Cs2KAg3F6 (C2/m)

This crystal was built from RbAgF2 (R-3m; itself a constructed crystal) by replacing Rb by K, then replacing 66.7% of the K by Cs in an ordered pattern.

Structure relaxed by HSE06 in our DFT code. Relaxed separately: r2SCAN (our DFT code) and the hybrid B3LYP (our DFT code).

Computing times, on virtual CPUs of a shared AMD EPYC server
Method | k-points | One run
HSE06 (our DFT code) | 4×4×3 | 2 min on 2 CPUs
r2SCAN (our DFT code) | 5×5×4 | 1.9 min on 1 CPU
B3LYP (our DFT code) | 3×3×2 | 74 s on 2 CPUs
One run is the wall time to compute the 12-atom cell from scratch, at fixed geometry with those k-points, plus any analysis of its bands, orbitals and charges, which differs between methods. Semilocal runs correct the energies, forces and stresses of HSE06 (our DFT code) and B3LYP (our DFT code) for a coarse k-mesh, and a single run's time leaves them out.

B3LYP is a global hybrid with parameters that were fitted to molecules.

The crystal is monoclinic (C2/m). Its primitive cell in fractional coordinates:
a, b, c = 7.447, 7.447, 7.417 Å; α, β, γ = 99.64°, 99.64°, 119.94°
F 0.2894 0.956 0.7905
F 0.6038 0.5662 0.7915
F 0.8995 0.2705 0.7915
F 0.044 0.7106 0.2095
F 0.4338 0.3962 0.2085
F 0.7295 0.1005 0.2085
Cs 0.9981 0.0019 0
Cs 0.3352 0.6648 0
K 0.6667 0.3333 0
Ag 0.1667 0.8333 0.5
Ag 0.5253 0.4747 0.5
Ag 0.808 0.192 0.5

At 0 K, HSE06 finds no imaginary vibration at the zone centre, though PBEsol in our DFT code finds a vibration that is very soft or unstable. Its HSE06 energy of mixing from KAgF2 and CsAgF2 in the R-3m structure is +3 meV/atom.

Property | HSE06 | r2SCAN | B3LYP
Band gap (eV) | 4.28 | 2.94 | 4.60
Formation energy (eV/atom) | −1.910 | −1.960 | n/a
Volume per atom (Å³) | 28.00 | 26.24 | 28.86
Bulk modulus (GPa) | n/a | n/a | 15

In HSE06 the gap is nearly direct in this ordered cell. Local-orbital LDA in the program CP2K disagrees on the volume per atom, giving 23.92 Å³. The machine-learned potential PET-MAD-S 1.6+D3(BJ) has no result, as it relaxes the crystal to another structure.